Relaxed crystal structures

NbCl5 (C2/m), relaxed in r2SCAN+rVV10:
{"group": "C2/m", "cell": {"a": 6.141, "b": 17.705, "c": 6.107, "beta": 108.41}, "sites": [["Nb", "4g", 0, 0.1118, 0], ["Cl", "4i", 0.2251, 0, 0.2289], ["Cl", "8j", 0.2437, 0.1922, 0.2493], ["Cl", "8j", 0.2336, 0.0982, 0.7707]]}

TlNbCl6 (R-3), relaxed in r2SCAN+rVV10:
{"group": "R-3", "cell": {"a": 9.263, "c": 8.382}, "sites": [["Nb", "3a", 0, 0, 0], ["Tl", "3b", 0, 0, 0.5], ["Cl", "18f", 0.1729, 0.2293, 0.1648]]}

Cs3Nb2Cl15 (P321), relaxed in r2SCAN+rVV10:
{"group": "P321", "cell": {"a": 10.073, "c": 7.633}, "sites": [["Nb", "2d", "1/3", "2/3", 0.582], ["Cs", "3e", 0.3012, 0, 0], ["Cl", "6g", 0.6379, 0.129, 0.2292], ["Cl", "6g", 0.452, 0.1796, 0.589], ["Cl", "1b", 0, 0, 0.5], ["Cl", "2c", 0, 0, 0.2012]]}

Cs3Nb2Cl15 (P-1), relaxed in r2SCAN+rVV10:
{"group": "P-1", "cell": {"a": 6.235, "b": 6.137, "c": 16.137, "alpha": 86.53, "beta": 89.09, "gamma": 99.74}, "sites": [["Nb", "2i", 0.1003, 0.6302, 0.3138], ["Cs", "2i", 0.6914, 0.2464, 0.1336], ["Cs", "1f", 0.5, 0, 0.5], ["Cl", "2i", 0.3211, 0.983, 0.2895], ["Cl", "2i", 0.8825, 0.2782, 0.3403], ["Cl", "2i", 0.3873, 0.5068, 0.3877], ["Cl", "2i", 0.8149, 0.7537, 0.2409], ["Cl", "2i", 0.9669, 0.7496, 0.4384], ["Cl", "2i", 0.2333, 0.5168, 0.1877], ["Cl", "1a", 0, 0, 0], ["Cl", "2i", 0.3186, 0.2494, -0.0216]]}

K3Nb2Cl15 (C2), relaxed in r2SCAN+rVV10:
{"group": "C2", "cell": {"a": 9.536, "b": 7.845, "c": 15.449, "beta": 100.72}, "sites": [["Nb", "4c", 0.749, 0.397, 0.2992], ["K", "4c", 0.2477, 0.4754, 0.1206], ["K", "2b", 0, 0.1703, 0.5], ["Cl", "4c", 0.6707, 0.6781, 0.2801], ["Cl", "4c", 0.8186, 0.101, 0.3179], ["Cl", "4c", -0.026, 0.4835, 0.3749], ["Cl", "4c", 0.5243, 0.2965, 0.2266], ["Cl", "4c", 0.676, 0.3716, 0.4392], ["Cl", "4c", 0.8321, 0.3967, 0.1654], ["Cl", "2a", 0, -0.0423, 0], ["Cl", "2a", 0, 0.2498, 0], ["Cl", "2a", 0, 0.6645, 0]]}

Hg2NbCl7 (I-4m2), relaxed in r2SCAN+rVV10:
{"group": "I-4m2", "cell": {"a": 8.306, "c": 7.669}, "sites": [["Nb", "2a", 0, 0, 0], ["Hg", "4f", 0, 0.5, 0.0799], ["Cl", "2d", 0, 0.5, 0.75], ["Cl", "4e", 0, 0, 0.3016], ["Cl", "8g", 0.2036, 0.2036, 0]]}

Hg2NbCl7 (Cm), relaxed in r2SCAN+rVV10:
{"group": "Cm", "cell": {"a": 11.039, "b": 8.392, "c": 7.494, "beta": 129.7}, "sites": [["Hg", "2a", 0, 0, 0], ["Hg", "2a", 0.0069, 0, 0.3529], ["Nb", "2a", 0.4759, 0, 0.402], ["Cl", "2a", 0.4036, 0, 0.6349], ["Cl", "2a", 0.528, 0, 0.1477], ["Cl", "2a", 0.9419, 0, 0.6195], ["Cl", "4b", 0.1701, 0.3023, 0.6336], ["Cl", "4b", 0.2808, 0.2028, 0.1719]]}

Hg2NbCl7 (Cc), relaxed in r2SCAN+rVV10:
{"group": "Cc", "cell": {"a": 8.496, "b": 10.832, "c": 12.322, "beta": 110.12}, "sites": [["Hg", "4a", 0, 0.1419, 0], ["Hg", "4a", 0.1953, 0.2483, 0.182], ["Nb", "4a", 0.1895, 0.2092, 0.707], ["Cl", "4a", 0.0332, 0.3237, 0.8079], ["Cl", "4a", 0.1317, 0.3708, 0.5743], ["Cl", "4a", 0.2206, 0.0503, 0.8449], ["Cl", "4a", 0.2609, 0.4158, 0.3305], ["Cl", "4a", 0.3255, 0.0913, 0.6073], ["Cl", "4a", 0.4283, 0.3876, 0.0905], ["Cl", "4a", 0.4378, 0.3008, 0.8199]]}

Hg2NbCl7 (Cc), relaxed in r2SCAN:
{"group": "Cc", "cell": {"a": 8.656, "b": 11.092, "c": 12.603, "beta": 110.46}, "sites": [["Hg", "4a", 0, 0.1568, 0], ["Hg", "4a", 0.1905, 0.2642, 0.1786], ["Nb", "4a", 0.1868, 0.2041, 0.7104], ["Cl", "4a", 0.0267, 0.3207, 0.8006], ["Cl", "4a", 0.1314, 0.3571, 0.5753], ["Cl", "4a", 0.2174, 0.0571, 0.8526], ["Cl", "4a", 0.2662, 0.4135, 0.3368], ["Cl", "4a", 0.3226, 0.0831, 0.6189], ["Cl", "4a", 0.4323, 0.3957, 0.0967], ["Cl", "4a", 0.4298, 0.2977, 0.8185]]}
